Relaxed structures: P6/mmm MgB2(0001) on P63/mmc Ti2AlC(0001)

1 cell of MgB2(0001) on 1 of Ti2AlC(0001), with [2-1-10] along [11-20]; the film is strained by −0.5% and −0.5% in the plane and +0.2% along its normal. The learned potential PET-MAD placed the film on the substrate, for up to three pairs of terminations. DFT then relaxed up to 6 Å on each side of the interface, with the rest of the substrate held and the rest of the film rigid, and the same atoms of each slab alone.

The interface (2 Al, 8 B, 2 C, 4 Mg and 4 Ti atoms), relaxed in r2SCAN+rVV10:
20
Lattice="3.052 0 0 -1.526 2.6431 0 0 0 38.4" pbc="T T F"
Al 0.006 1.76 6.673
Ti 1.527 0.881 8.906
C -1.525 2.642 10.069
Ti 0.001 1.762 11.216
Al 1.526 0.881 13.465
Ti 0.013 1.755 15.757
C -1.516 2.637 16.834
Ti 1.534 0.877 18.086
B 0.006 1.759 19.7
B -1.522 2.641 19.718
Mg 1.531 0.879 21.507
B -1.504 2.632 23.248
B -0.015 1.772 23.252
Mg 1.53 0.88 25.011
B 0.004 1.761 26.759
B -1.522 2.642 26.759
Mg 1.53 0.883 28.449
B 0.004 0 30.188
B 0.005 1.762 30.188
Mg 1.53 0.882 31.85

The strained slab of P6/mmm MgB2(0001) alone (8 B and 4 Mg atoms), relaxed in r2SCAN+rVV10:
12
Lattice="3.052 0 0 -1.526 2.6431 0 0 0 25.6" pbc="T T F"
B 3.034 0.015 6.704
B 0.017 1.757 6.704
Mg 1.525 0.886 8.394
B -0.021 1.778 10.183
B -1.505 2.636 10.183
Mg 1.526 0.885 11.947
B 0 0.004 13.696
B 0 1.766 13.696
Mg 1.526 0.888 15.386
B 0 0.005 17.125
B 0.001 1.767 17.124
Mg 1.526 0.887 18.787
